Relaxed point defects in SiAsS (P-1)

Each is one defect in a periodic cell, named by the atoms that it adds and removes. Nearby atoms may have rearranged, and its site needn't be the most stable one. Unless it was free, the lattice is the bulk crystal's, which may come from another functional.

One interstitial As atom (As17S16Si16, charge +3), loosely relaxed in r2SCAN+rVV10:
49
Lattice="8.7961 5.8538 0.0882 -1.1392 9.2171 -5.5134 2.303 4.9551 10.851" pbc="T T T"
As 1.129 10.347 -3.97
S 7.313 13.471 -3.979
Si -0.369 8.902 -2.802
Si 3.918 8.99 -2.783
Si 3.931 12.03 -2.829
Si 8.136 12.001 -2.605
As 2.366 10.522 -1.814
As 2.235 4.636 -1.711
As 6.614 10.468 -1.593
S 4.686 7.567 -1.352
S 0.336 7.541 -1.347
S 4.722 13.382 -1.347
S 8.649 10.038 1.182
S 4.295 4.254 1.28
S 8.535 15.795 1.289
S 4.081 10.008 1.401
As 2.256 7.13 1.546
As 2.163 12.911 1.522
As 6.523 12.807 1.719
As 6.507 7.228 1.818
Si 0.802 2.768 2.385
Si 0.731 5.589 2.471
Si 0.625 11.369 2.544
Si 0.668 8.593 2.595
Si 5 14.414 2.659
Si 5.028 5.59 2.801
Si 4.824 8.575 2.806
Si 4.876 11.452 2.77
As 8.01 7.378 3.747
As 7.962 12.827 3.739
As 3.359 13.01 3.703
S 1.658 4.148 3.844
As 3.357 7.015 3.783
S 1.427 10.014 4.01
S 5.834 15.856 4.03
S 5.4 10.002 4.406
As 7.796 9.82 4.749
S 5.298 6.565 6.711
S 5.289 12.551 6.686
S 9.652 12.523 6.772
As 7.77 15.438 7.039
As 3.165 9.603 7.072
As 7.512 9.558 7.273
Si 1.78 5.267 8.015
Si 5.985 7.943 8.179
Si 6.011 11.196 8.157
Si 10.463 13.915 8.212
As 9.048 9.579 9.133
S 2.586 6.637 9.462

One interstitial As atom (As17S16Si16, charge -1), loosely relaxed in r2SCAN+rVV10:
49
Lattice="8.7961 5.8538 0.0882 -1.1392 9.2171 -5.5134 2.303 4.9551 10.851" pbc="T T T"
S 7.493 13.378 -4.167
As 0.795 10.596 -3.526
Si 3.847 11.96 -2.864
Si -0.561 6.112 -2.824
Si 3.803 8.943 -2.701
Si 8.125 14.766 -2.634
As 6.702 10.456 -1.714
As 2.357 10.526 -1.641
S 4.713 13.448 -1.581
As 2.095 4.638 -1.511
S 0.151 7.484 -1.333
S 4.712 7.536 -1.336
S 4.374 10.153 1.067
S 4.195 4.077 1.151
S 8.409 15.823 1.344
As 2.156 7.247 1.394
As 6.649 7.021 1.45
As 2.118 12.89 1.461
S 8.618 9.962 1.633
As 6.645 12.991 1.769
Si 5.172 8.665 2.392
Si 5.023 5.59 2.46
Si 0.571 11.429 2.494
Si 0.84 5.655 2.614
Si 0.629 8.621 2.604
Si 5.082 11.434 2.637
Si 4.993 14.401 2.766
Si 9.118 8.577 3.269
As 3.596 7.265 3.425
As 3.456 12.832 3.624
As 7.52 6.897 3.762
As 8.031 12.912 3.833
S 2.267 4.742 3.884
S 1.538 10.08 3.893
S 5.876 9.96 3.973
S 5.668 15.777 4.287
As 9.385 9.712 5.254
S 9.687 12.526 6.744
S 5.262 6.613 6.917
S 5.133 12.466 6.86
As 7.678 15.325 7.033
As 3.324 9.543 7.091
As 7.418 9.433 7.335
Si 1.734 5.207 7.984
Si 1.76 8.022 8.081
Si 5.975 11.073 8.269
Si 5.932 7.972 8.441
As 9.012 9.583 9.192
S 2.581 6.576 9.437

One interstitial As atom (As17S16Si16, charge -3), loosely relaxed in r2SCAN+rVV10:
49
Lattice="8.7961 5.8538 0.0882 -1.1392 9.2171 -5.5134 2.303 4.9551 10.851" pbc="T T T"
S 7.403 13.345 -3.841
As 0.705 10.52 -3.482
Si 3.571 8.959 -3.117
Si 3.903 11.818 -2.993
Si 8.148 11.881 -2.378
Si 8.086 14.77 -2.385
As 2.368 10.502 -1.71
S 4.687 13.241 -1.469
S 4.62 7.642 -1.39
As 6.669 10.417 -1.398
S 0.212 7.516 -1.13
S 0.233 10.045 0.922
S 4.204 4.171 1.279
S 4.036 10.039 1.478
As 6.45 12.749 1.476
As 2.183 6.948 1.636
S 8.395 9.919 1.601
As 2.344 12.993 1.646
As 6.528 7.112 1.842
Si 5.084 14.493 2.37
Si 0.675 8.615 2.452
Si 0.815 11.457 2.453
Si 5.001 5.508 2.759
Si 4.939 8.625 2.802
Si 9.346 11.415 2.804
Si 4.884 11.545 2.846
S 6.438 15.962 3.145
Si 9.156 8.634 3.166
As 7.808 13.07 3.546
As 3.442 7.022 3.776
S 1.398 9.981 3.943
As 7.585 7.066 4.107
As 3.903 13.427 4.113
S 5.726 10.048 4.204
S 1.349 4.297 4.261
As 5.241 15.041 5.672
S 5.065 6.67 6.688
As 7.596 15.218 6.708
S 9.814 12.546 6.842
S 4.997 12.128 6.921
As 7.651 9.787 6.968
As 3.218 9.518 7.342
Si 6.2 8.12 7.833
Si 1.881 5.226 8.074
Si 6.131 11.023 8.332
Si 10.423 13.914 8.424
As 9.084 9.511 8.982
As 4.744 9.32 9.301
S 2.48 6.563 9.643

One interstitial As atom (As17S16Si16, charge +2, atomic moments summing to 0.5 μB), relaxed in r2SCAN+rVV10:
49
Lattice="8.7961 5.8538 0.0882 -1.1392 9.2171 -5.5134 2.303 4.9551 10.851" pbc="T T T"
S 7.356 13.399 -4.101
As 1.089 10.386 -3.966
Si -0.46 8.916 -2.858
Si 3.877 8.985 -2.763
Si 3.9 12.007 -2.828
Si 8.183 11.988 -2.696
As 2.325 10.518 -1.804
As 2.194 4.617 -1.668
As 6.651 10.484 -1.645
S 0.322 7.523 -1.424
S 4.737 13.375 -1.387
S 4.66 7.583 -1.316
S 8.564 15.845 1.248
S 4.265 4.222 1.271
S 8.535 10.008 1.34
S 4.163 10.01 1.37
As 2.235 7.096 1.523
As 2.185 12.937 1.506
As 6.544 12.854 1.7
As 6.567 7.177 1.796
Si 0.733 2.724 2.524
Si 0.699 5.599 2.532
Si 0.68 8.616 2.543
Si 0.653 11.394 2.521
Si 5.045 5.576 2.75
Si 5.009 14.432 2.651
Si 4.914 8.571 2.777
Si 4.914 11.468 2.75
As 3.398 7.026 3.727
As 7.966 12.942 3.736
As 3.383 13.014 3.685
As 7.998 7.183 3.813
S 1.635 4.17 3.913
S 1.485 10.026 3.954
S 5.849 15.856 4.034
S 5.411 10.026 4.374
As 7.788 9.983 4.885
S 5.28 6.596 6.735
S 5.266 12.521 6.723
S 9.645 12.509 6.77
As 7.733 15.409 7.035
As 3.216 9.549 7.055
As 7.491 9.579 7.327
Si 1.782 5.262 8.016
Si 5.976 7.957 8.215
Si 5.979 11.189 8.221
Si 10.478 13.905 8.193
As 9.07 9.575 9.156
S 2.578 6.634 9.464

One interstitial S atom (As16S17Si16, charge +2), relaxed in r2SCAN+rVV10:
49
Lattice="8.7961 5.8538 0.0882 -1.1392 9.2171 -5.5134 2.303 4.9551 10.851" pbc="T T T"
S 7.47 13.3 -4.212
As 0.879 10.478 -3.732
Si 3.821 11.942 -2.871
Si 8.161 14.717 -2.76
Si 3.773 8.975 -2.714
Si 8.181 11.958 -2.682
As 2.275 10.529 -1.706
As 2.192 4.642 -1.564
As 6.613 10.502 -1.636
S 4.619 13.45 -1.551
S 0.131 7.531 -1.348
S 4.588 7.603 -1.243
S 4.137 4.039 1.123
S 4.191 10.149 1.106
As 6.495 6.997 1.409
As 2.092 7.234 1.376
S 8.378 15.918 1.384
S 8.645 10.015 1.484
As 2.043 12.956 1.67
As 6.543 12.979 1.691
Si 4.935 5.508 2.446
Si 5.098 8.701 2.384
Si 0.748 5.688 2.574
Si 0.585 8.668 2.569
Si 5.012 11.418 2.625
Si 4.976 14.47 2.704
Si 9.332 17.251 2.759
Si 9.142 8.464 2.889
As 3.528 7.217 3.354
As 7.562 6.885 3.622
As 3.455 12.898 3.661
As 7.934 12.95 3.715
S 5.878 9.954 3.929
S 1.526 10.001 3.958
S 2.083 4.856 4.051
S 5.775 15.802 4.181
S 9.511 9.326 4.819
S 5.185 12.481 6.802
S 5.216 6.667 6.876
S 9.593 12.505 6.899
As 7.681 15.334 7.06
As 3.247 9.517 7.162
As 7.527 9.563 7.382
Si 6.002 11.157 8.269
Si 10.485 11.153 8.286
Si 10.464 13.902 8.286
Si 6.016 7.992 8.355
As 8.981 9.601 9.314
S 2.549 6.657 9.599

One interstitial S atom (As16S17Si16, charge -2), loosely relaxed in r2SCAN+rVV10:
49
Lattice="8.7961 5.8538 0.0882 -1.1392 9.2171 -5.5134 2.303 4.9551 10.851" pbc="T T T"
S 7.327 13.34 -3.787
As 5.629 10.375 -3.595
As 0.692 10.454 -3.542
Si 3.77 11.769 -3.153
Si 3.724 9.052 -3.044
Si 8.223 11.929 -2.404
Si 8.082 14.778 -2.371
As 2.323 10.505 -1.72
S 4.603 7.595 -1.351
S 4.553 13.224 -1.402
As 6.798 10.412 -1.316
S 0.329 7.534 -1.178
S 8.885 15.882 1.065
S 4.221 4.276 1.25
S 4.072 9.962 1.361
As 6.503 12.793 1.451
S 8.42 9.914 1.605
As 2.232 12.987 1.602
As 2.141 6.961 1.653
As 6.554 7.062 1.886
Si 5.045 14.467 2.354
Si 0.628 8.603 2.496
Si 0.68 11.42 2.503
Si 4.965 11.422 2.673
Si 4.996 5.492 2.825
Si 4.952 8.585 2.767
Si 9.33 11.41 2.836
Si 9.195 8.591 3.135
S 6.296 15.923 3.264
As 7.763 13.057 3.604
As 3.582 13.087 3.696
As 3.422 7.054 3.772
S 1.377 9.998 3.961
As 7.616 7.082 4.143
S 5.752 10.048 4.138
S 1.372 4.26 4.246
S 5.576 15.27 5.978
S 5.048 6.644 6.661
S 5.147 12.313 6.786
S 9.73 12.564 6.88
As 7.65 9.743 6.967
As 3.23 9.563 7.21
Si 6.155 8.097 7.832
Si 1.772 5.248 8.102
Si 6.121 11.092 8.23
Si 10.534 13.91 8.389
As 8.992 9.524 9.054
As 4.704 9.415 9.202
S 2.601 6.545 9.588

One interstitial S atom (As16S17Si16, charge +1, atomic moments summing to 0.6 μB), relaxed in r2SCAN+rVV10:
49
Lattice="8.7961 5.8538 0.0882 -1.1392 9.2171 -5.5134 2.303 4.9551 10.851" pbc="T T T"
S 7.441 13.296 -4.203
As 0.872 10.458 -3.75
Si 3.803 11.956 -2.867
Si 8.147 14.714 -2.758
Si 3.776 8.961 -2.72
Si 8.192 11.945 -2.704
As 2.267 10.513 -1.718
As 6.628 10.49 -1.651
As 2.168 4.635 -1.569
S 4.618 13.458 -1.554
S 0.151 7.52 -1.374
S 4.607 7.592 -1.266
S 4.203 10.144 1.111
S 4.093 4.062 1.158
As 6.51 6.999 1.41
As 2.086 7.258 1.405
S 8.377 15.913 1.403
S 8.657 10.026 1.499
As 2.066 12.946 1.637
As 6.56 12.987 1.69
Si 5.098 8.684 2.394
Si 4.925 5.546 2.461
Si 0.739 5.713 2.604
Si 5.019 11.43 2.625
Si 4.977 14.461 2.71
Si 9.362 14.518 2.694
Si 9.338 17.275 2.756
Si 9.148 8.455 2.881
As 3.525 7.244 3.41
As 7.563 6.891 3.639
As 3.45 12.896 3.672
As 7.91 12.951 3.763
S 5.881 9.962 3.928
S 1.51 10.019 3.974
S 2.082 4.87 4.065
S 5.757 15.811 4.187
S 9.518 9.313 4.798
S 5.186 12.467 6.802
S 5.235 6.662 6.871
S 9.598 12.491 6.885
As 3.259 9.512 7.122
As 7.669 15.344 7.059
As 7.533 9.554 7.353
Si 6.017 8.011 8.348
Si 6.005 11.125 8.264
Si 10.492 11.123 8.268
Si 10.481 13.895 8.252
As 8.975 9.601 9.323
S 2.573 6.655 9.559

One interstitial S atom (As16S17Si16, charge -1, atomic moments summing to 0.6 μB), relaxed in r2SCAN+rVV10:
49
Lattice="8.7961 5.8538 0.0882 -1.1392 9.2171 -5.5134 2.303 4.9551 10.851" pbc="T T T"
S 7.343 13.326 -3.866
As 0.731 10.41 -3.456
Si 3.688 9.017 -2.982
Si 3.718 11.824 -3.044
Si 8.229 11.898 -2.496
Si 8.072 14.695 -2.395
As 2.327 10.475 -1.612
As 6.715 10.386 -1.492
S 4.614 7.605 -1.384
S 4.582 13.24 -1.406
S 0.288 7.462 -1.194
S 8.817 15.889 1.115
S 4.131 4.284 1.323
S 4.102 9.973 1.362
S 8.465 9.954 1.526
As 6.543 12.806 1.487
As 2.233 12.98 1.586
As 2.173 7.017 1.653
As 6.528 7.06 1.844
Si 5.087 14.459 2.409
Si 0.639 8.623 2.528
Si 0.681 11.431 2.525
Si 4.994 11.424 2.682
Si 4.973 5.526 2.843
Si 4.963 8.599 2.778
Si 9.37 11.44 2.797
Si 9.217 8.654 3.058
S 6.294 15.897 3.432
As 7.807 13.037 3.633
As 3.576 13.07 3.682
As 3.418 7.093 3.803
S 1.412 10.019 3.975
As 7.672 7.095 4.052
S 5.8 10.049 4.137
S 1.394 4.263 4.2
S 5.163 15.336 6.05
S 5.183 6.645 6.652
S 5.145 12.316 6.778
S 9.731 12.526 6.846
As 7.695 9.703 6.997
As 3.27 9.533 7.176
As 7.804 15.346 7.169
Si 6.214 8.077 7.905
Si 1.786 5.24 8.102
Si 6.139 11.076 8.201
Si 10.549 13.878 8.315
As 9.011 9.542 9.101
As 4.712 9.422 9.198
S 2.624 6.571 9.562

Si in place of one S atom (As16S15Si17, charge -2), relaxed in r2SCAN+rVV10:
48
Lattice="8.7961 5.8538 0.0882 -1.1392 9.2171 -5.5134 2.303 4.9551 10.851" pbc="T T T"
S 7.355 13.37 -4.056
As 0.898 10.409 -3.754
Si 3.837 11.98 -2.785
Si 3.834 8.91 -2.719
Si 8.202 11.961 -2.682
Si 8.188 14.759 -2.626
As 2.317 10.481 -1.727
As 6.676 10.44 -1.641
S 4.723 7.491 -1.351
S 4.735 13.364 -1.41
S 0.26 7.471 -1.35
As 1.915 12.972 1.014
S 4.253 4.166 1.27
S 4.214 10.056 1.331
S 8.471 15.764 1.265
As 2.043 6.992 1.738
As 6.559 7.109 1.755
S 8.525 10.012 1.774
As 6.498 12.926 1.837
Si 0.621 11.455 2.349
Si 5.008 5.57 2.726
Si 4.987 8.634 2.735
Si 9.366 14.465 2.746
Si 4.882 11.488 2.838
Si 4.872 14.397 2.777
Si 0.646 2.72 3.019
Si 9.411 11.421 3.181
As 3.466 7.069 3.745
S 1.513 10.149 3.834
As 3.389 12.964 3.812
As 7.77 7.017 3.916
As 7.817 13.097 3.927
S 5.774 15.901 4.077
S 5.712 10.017 4.21
Si 1.987 4.096 4.301
S 9.615 12.574 6.706
S 5.258 6.593 6.798
S 5.232 12.464 6.768
As 3.241 9.558 7.046
As 7.61 9.532 7.062
As 7.682 15.38 7.085
Si 1.753 5.213 7.855
Si 6.092 8.023 8.144
Si 6.113 11.057 8.126
Si 10.502 13.887 8.153
As 9.06 9.58 9.065
As 4.554 9.558 9.155
S 2.587 6.558 9.345

Si in place of one S atom (As16S15Si17, charge -1, atomic moments summing to 0.4 μB), loosely relaxed in r2SCAN+rVV10:
48
Lattice="8.7961 5.8538 0.0882 -1.1392 9.2171 -5.5134 2.303 4.9551 10.851" pbc="T T T"
S 7.376 13.373 -4.082
As 0.931 10.442 -3.705
Si -0.571 6.114 -2.788
Si 3.854 8.916 -2.719
Si 3.817 11.954 -2.714
Si 8.201 14.753 -2.643
As 2.327 10.407 -1.657
As 6.696 10.465 -1.64
S 0.291 7.475 -1.372
S 4.74 7.482 -1.374
S 4.714 13.368 -1.366
As 2.033 12.992 1.198
S 8.519 15.796 1.243
S 4.208 9.998 1.309
S 4.034 4.137 1.447
As 2.09 6.997 1.742
As 6.513 7.046 1.739
S 8.564 10.001 1.692
As 6.543 12.914 1.729
Si 0.634 11.444 2.398
Si 0.585 8.616 2.634
Si 5.005 8.612 2.74
Si 4.952 11.449 2.74
Si 4.943 14.419 2.666
Si 4.95 5.566 2.785
Si 9.385 8.563 3.086
Si 9.413 11.418 3.103
As 3.407 12.954 3.648
As 3.452 7.132 3.802
As 7.749 6.98 3.883
S 1.512 10.129 3.864
As 7.815 13.076 3.852
S 5.805 15.882 4.022
S 5.786 10.033 4.153
Si 1.406 4.098 4.675
S 5.281 6.621 6.739
S 5.257 12.503 6.735
S 9.628 12.571 6.733
As 7.661 9.54 7.035
As 3.258 9.56 7.021
As 7.675 15.412 7.099
Si 1.753 5.247 7.924
Si 6.12 8.03 8.108
Si 1.728 8.055 8.075
Si 6.141 11.077 8.074
As 4.593 9.573 9.112
As 9.051 9.575 9.079
S 2.607 6.596 9.383

As in place of one Si atom (As17S16Si15, charge -1), loosely relaxed in r2SCAN+rVV10:
48
Lattice="8.7961 5.8538 0.0882 -1.1392 9.2171 -5.5134 2.303 4.9551 10.851" pbc="T T T"
S 7.327 13.303 -3.996
As 0.969 10.276 -3.826
Si 3.775 11.92 -2.754
Si 3.848 8.913 -2.736
Si 8.186 11.942 -2.569
Si 8.221 14.715 -2.629
As 2.261 10.39 -1.729
As 2.349 4.652 -1.631
As 6.591 10.446 -1.6
S 4.744 7.514 -1.36
S 0.309 7.491 -1.325
S 4.57 13.294 -1.302
S 8.521 10.717 0.801
S 8.601 15.914 1.319
S 4.068 4.139 1.4
S 4.195 9.978 1.362
As 2.158 12.954 1.641
As 6.513 13.029 1.624
As 2.265 7.193 1.651
As 6.509 6.945 1.848
Si 0.592 5.669 2.393
As 9.061 8.516 2.467
Si 0.659 8.653 2.622
Si 0.623 11.439 2.657
Si 5.062 11.44 2.686
Si 4.982 14.476 2.726
Si 4.894 5.516 2.835
Si 5.05 8.589 2.783
As 3.476 12.919 3.749
As 7.902 12.998 3.669
S 1.252 4.146 3.782
As 3.443 7.141 3.83
As 7.809 6.898 3.982
S 1.471 10.048 4.054
S 5.989 10.052 4.062
S 5.87 15.896 4.085
S 5.314 12.449 6.722
S 5.197 6.661 6.877
S 9.703 12.493 6.853
As 7.722 9.516 7.117
As 7.663 15.394 7.078
As 3.242 9.536 7.186
Si 6.188 11.061 8.11
Si 1.74 5.241 8.171
Si 6.147 8.064 8.2
Si 10.488 13.889 8.298
As 8.987 9.57 9.255
S 2.529 6.632 9.608

As in place of one S atom (As17S15Si16, charge +1), loosely relaxed in r2SCAN+rVV10:
48
Lattice="8.7961 5.8538 0.0882 -1.1392 9.2171 -5.5134 2.303 4.9551 10.851" pbc="T T T"
S 7.423 13.41 -4.087
As 0.906 10.519 -3.596
Si -0.53 6.144 -2.795
Si 3.875 9.009 -2.765
Si 3.824 11.97 -2.678
Si 8.212 14.749 -2.601
As 6.709 10.505 -1.675
As 2.36 10.419 -1.593
S 4.816 7.52 -1.512
S 0.349 7.476 -1.364
S 4.72 13.368 -1.319
S 8.637 15.779 1.229
S 4.122 9.944 1.335
S 3.956 4.136 1.531
As 2.171 12.949 1.504
As 6.582 12.844 1.604
As 6.467 7.005 1.748
S 8.496 9.98 1.663
As 2.008 6.918 1.894
Si 0.633 11.393 2.489
Si 5.047 14.415 2.53
Si 4.991 11.396 2.668
Si 4.917 5.549 2.844
Si 4.96 8.566 2.762
Si 9.324 14.45 2.798
Si 9.214 8.533 3.088
Si 9.193 11.401 3.134
As 3.501 12.985 3.639
As 7.653 13.084 3.845
S 5.952 15.915 3.812
As 7.677 6.921 3.907
As 3.438 7.111 3.9
S 1.392 10.089 4.008
S 5.776 10.022 4.137
As 1.056 4.052 4.83
S 5.291 6.571 6.613
S 5.234 12.644 6.648
S 9.74 12.604 6.73
As 7.79 9.639 6.804
As 3.281 9.583 6.978
As 7.689 15.492 7.066
Si 6.243 7.984 7.862
Si 6.239 11.227 7.858
Si 1.802 5.314 7.993
Si 1.773 8.099 8.099
As 4.84 9.603 8.88
As 8.984 9.611 8.946
S 2.626 6.655 9.45

As in place of one S atom (As17S15Si16, charge -1), relaxed in r2SCAN+rVV10:
48
Lattice="8.7961 5.8538 0.0882 -1.1392 9.2171 -5.5134 2.303 4.9551 10.851" pbc="T T T"
S 7.362 13.358 -4.097
As 0.951 10.425 -3.823
Si 3.808 11.969 -2.765
Si 3.808 8.922 -2.718
Si 8.212 11.972 -2.693
Si 8.208 14.782 -2.708
As 2.251 4.624 -1.655
As 2.271 10.461 -1.728
As 6.674 10.468 -1.64
S 0.272 7.522 -1.398
S 4.685 13.376 -1.395
S 4.687 7.515 -1.335
S 4.145 4.148 1.322
S 4.141 10.031 1.322
S 8.545 15.856 1.309
S 8.532 10.017 1.482
As 2.193 12.921 1.575
As 2.103 7.055 1.662
As 6.509 7.069 1.694
As 6.537 12.93 1.684
Si 0.585 8.601 2.641
Si 0.622 11.417 2.581
Si 4.963 5.565 2.728
Si 4.978 8.603 2.707
Si 4.998 11.423 2.724
Si 4.989 14.446 2.69
Si 0.621 2.777 2.805
Si 0.623 5.528 2.825
As 3.435 7.094 3.744
As 3.46 12.944 3.74
As 7.804 7.074 3.804
As 7.833 12.992 3.794
S 1.454 10.033 4.005
S 5.84 10.005 4.106
S 5.843 15.87 4.065
As 1.614 4.135 4.369
S 5.258 12.459 6.75
S 5.249 6.628 6.814
S 9.684 12.506 6.781
As 3.263 9.542 7.076
As 7.629 9.525 7.116
As 7.663 15.384 7.098
Si 1.759 5.23 8.05
Si 6.115 11.062 8.143
Si 6.095 8.043 8.197
Si 10.514 13.893 8.203
As 9.011 9.581 9.171
S 2.572 6.621 9.488

S in place of one Si atom (As16S17Si15, charge -2), loosely relaxed in r2SCAN+rVV10:
48
Lattice="8.7961 5.8538 0.0882 -1.1392 9.2171 -5.5134 2.303 4.9551 10.851" pbc="T T T"
S 7.459 13.336 -4.081
Si 3.792 11.947 -2.877
Si 3.79 8.956 -2.83
Si -0.54 6.111 -2.707
Si 8.047 14.767 -2.575
As 2.306 10.488 -1.785
As 2.341 4.679 -1.622
As 6.68 10.496 -1.573
S 4.543 13.367 -1.461
S 0.312 7.543 -1.359
S 4.697 7.575 -1.428
S 8.579 10.192 1.02
S 4.225 4.118 1.151
S 4.223 10.042 1.228
S 8.513 15.828 1.345
As 2.213 7.191 1.47
As 2.145 12.922 1.53
As 6.562 12.961 1.625
As 6.552 7.044 1.738
As 1.475 1.779 2.279
Si 0.742 5.458 2.378
Si 4.897 5.561 2.603
Si 0.651 8.553 2.592
Si 0.622 11.39 2.584
Si 5.048 11.423 2.634
Si 5.008 8.613 2.659
Si 5.017 14.443 2.682
As 3.413 7.103 3.628
As 7.981 12.814 3.644
As 3.458 12.907 3.645
S 1.928 4.56 3.855
S 1.505 10.004 3.969
As 7.426 6.636 4.05
S 8.956 8.347 4.073
S 5.832 10.04 4.067
S 5.856 15.848 4.097
S 5.295 12.447 6.65
S 9.731 12.543 6.835
S 5.203 6.663 6.891
As 7.694 9.515 7.114
As 7.712 15.391 7.092
As 3.286 9.518 7.162
Si 1.775 5.239 8.088
Si 6.163 11.085 8.078
Si 6.14 8.057 8.233
Si 10.528 13.896 8.314
As 9.03 9.574 9.2
S 2.57 6.587 9.569

S in place of one Si atom (As16S17Si15, charge -1, atomic moments summing to 0.6 μB), loosely relaxed in r2SCAN+rVV10:
48
Lattice="8.7961 5.8538 0.0882 -1.1392 9.2171 -5.5134 2.303 4.9551 10.851" pbc="T T T"
S 7.453 13.394 -3.999
As 0.54 10.835 -3.309
Si 3.894 11.95 -2.865
Si 3.889 8.946 -2.847
Si 8.234 11.979 -2.558
Si 8.07 14.786 -2.483
As 2.425 10.459 -1.75
As 2.356 4.678 -1.628
As 6.664 10.471 -1.561
S 4.748 7.552 -1.435
S 4.641 13.388 -1.445
S 0.274 7.546 -1.264
S 8.546 10.115 1.001
S 4.227 4.124 1.214
S 4.132 9.982 1.272
S 8.506 15.823 1.305
As 2.181 7.145 1.489
As 2.115 12.904 1.53
As 6.453 12.95 1.574
As 6.61 7.11 1.749
Si 0.596 5.499 2.299
Si 4.988 5.566 2.615
Si 0.6 8.552 2.574
Si 0.589 11.376 2.576
Si 4.968 11.413 2.64
Si 5.007 8.61 2.683
Si 4.94 14.438 2.66
As 3.438 7.059 3.631
As 7.879 12.831 3.586
As 3.398 12.905 3.662
S 1.705 4.572 3.904
S 9.358 8.479 4.018
S 1.443 9.979 3.969
As 7.486 6.823 4.052
S 5.812 10.045 4.071
S 5.823 15.825 4.062
S 5.302 12.469 6.662
S 9.726 12.551 6.824
S 5.158 6.664 6.858
As 7.682 9.499 7.085
As 7.789 15.396 7.054
As 3.262 9.558 7.179
Si 1.746 5.234 8.079
Si 6.172 11.08 8.066
Si 6.122 8.043 8.199
Si 10.527 13.892 8.311
As 8.999 9.562 9.184
S 2.565 6.571 9.556

S in place of one As atom (As15S17Si16, charge -1), relaxed in r2SCAN+rVV10:
48
Lattice="8.7961 5.8538 0.0882 -1.1392 9.2171 -5.5134 2.303 4.9551 10.851" pbc="T T T"
S 7.303 13.368 -4.114
S 0.41 10.423 -4.027
As 5.384 10.465 -3.697
Si -0.533 6.154 -2.823
Si 8.114 14.839 -2.793
Si 3.816 9.056 -2.567
Si 3.821 11.902 -2.603
As 6.783 10.479 -1.661
S 0.333 7.649 -1.532
As 2.495 10.501 -1.412
S 4.712 7.504 -1.3
S 4.72 13.445 -1.342
S 4.146 4.097 1.41
S 4.105 9.982 1.41
S 8.463 10.006 1.375
S 8.488 15.832 1.366
As 2.118 7.054 1.645
As 2.141 12.885 1.562
As 6.457 7.103 1.744
As 6.517 12.897 1.707
Si 0.589 5.519 2.677
Si 4.955 5.536 2.748
Si 9.272 8.531 2.705
Si 9.376 14.435 2.745
Si 4.981 14.456 2.686
Si 9.373 17.262 2.713
Si 4.945 8.599 2.809
Si 4.969 11.399 2.764
As 3.414 12.96 3.708
As 3.399 7.051 3.781
As 7.856 12.915 3.802
As 7.767 7.093 3.855
S 1.474 4.035 3.965
S 1.428 10.009 4.029
S 5.789 15.876 4.089
S 5.84 10.017 4.173
S 9.647 12.496 6.747
S 5.308 6.636 6.775
S 5.322 12.595 6.784
As 3.308 9.597 6.976
As 7.662 9.562 7.13
Si 1.743 5.246 8.035
Si 1.766 8.071 8.003
Si 6.142 11.148 8.112
Si 6.118 8.061 8.175
As 4.574 9.621 9.12
As 9.002 9.615 9.216
S 2.647 6.667 9.361

S in place of one As atom (As33S35Si34, charge +1), relaxed in r2SCAN+rVV10:
102
Lattice="-12.0396 -3.3795 5.2712 6.698 4.9583 10.9171 -9.9291 9.2106 -5.6456" pbc="T T T"
Si -9.311 6.13 -2.921
Si -9.437 8.913 -2.783
As -6.499 4.626 -1.801
S -12.884 7.525 -1.596
S -8.46 7.545 -1.496
S -17.887 4.159 1.035
S -13.464 4.157 1.098
S -9.065 10.007 1.132
S -9.078 4.158 1.174
S -4.702 4.151 1.245
S -4.68 9.997 1.186
As -15.43 7.066 1.356
As -11.052 7.069 1.447
As -11.061 1.214 1.484
As -6.663 7.063 1.518
As -6.687 1.207 1.567
As -2.303 1.22 1.644
Si -16.999 2.748 2.419
Si -16.959 5.54 2.379
Si -12.588 8.609 2.448
Si -12.599 2.753 2.486
Si -12.596 5.558 2.482
Si -8.201 8.602 2.523
Si -8.202 11.414 2.519
Si -8.238 -0.293 2.616
Si -8.219 2.757 2.564
Si -3.856 2.758 2.642
Si -8.212 5.56 2.559
Si -3.822 5.56 2.617
Si -3.807 8.591 2.571
Si -3.861 -0.293 2.68
Si 0.495 2.777 2.834
As -14.146 1.252 3.533
As -18.495 7.089 3.466
As -14.14 7.098 3.487
As -9.769 1.258 3.607
As -9.749 7.1 3.564
As -5.354 7.099 3.629
As -5.335 12.94 3.586
As -5.39 1.247 3.687
As -0.944 7.066 3.678
As -1.038 1.25 3.801
S -16.129 4.169 3.794
S -11.727 10.014 3.829
S -11.733 -1.693 3.926
S -11.735 4.16 3.87
S -7.345 4.16 3.945
S -7.334 10.011 3.9
S -2.933 10 3.944
S -7.391 -1.698 4.018
S -2.952 4.159 4.007
S -12.321 6.613 6.53
S -12.256 0.697 6.596
S -7.951 0.781 6.641
S -7.919 6.637 6.595
S -7.949 12.477 6.567
S -3.452 12.564 6.632
S -3.533 0.796 6.708
S -3.53 6.648 6.662
S 0.872 6.644 6.735
As -14.303 3.668 6.838
As -14.3 9.534 6.795
As -9.894 3.688 6.906
As -9.91 9.535 6.872
As -5.506 9.557 6.929
As -5.515 3.695 6.97
As -1.096 9.55 6.99
As -1.122 3.711 7.052
As 3.278 3.707 7.128
S -10.062 -2.147 7.298
Si -15.843 8.029 7.835
Si -11.449 5.217 7.914
Si -11.454 8.022 7.911
Si -11.457 11.065 7.882
Si -7.06 11.073 7.94
Si -7.026 -0.596 7.991
Si -11.417 2.179 7.953
Si -7.065 2.199 8.018
Si -7.047 5.239 7.978
Si -7.051 8.042 7.977
Si -2.656 8.05 8.04
Si -2.668 2.204 8.092
Si -2.666 5.246 8.052
Si 1.735 5.244 8.127
Si 1.747 8.05 8.11
As -13 9.551 8.912
As -8.596 3.733 9.031
As -8.6 9.566 8.986
As -4.182 9.612 9.037
As -4.214 3.736 9.093
As 0.185 3.741 9.166
S -10.584 6.619 9.297
S -10.568 0.771 9.387
S -6.194 0.783 9.399
S -6.177 6.642 9.359
S -1.796 6.654 9.431
S 2.606 6.654 9.503
S -6.774 3.259 12.075
S -2.391 3.259 12.144
As -8.752 6.178 12.332
Si -5.903 1.86 13.46
Si -5.903 4.666 13.452
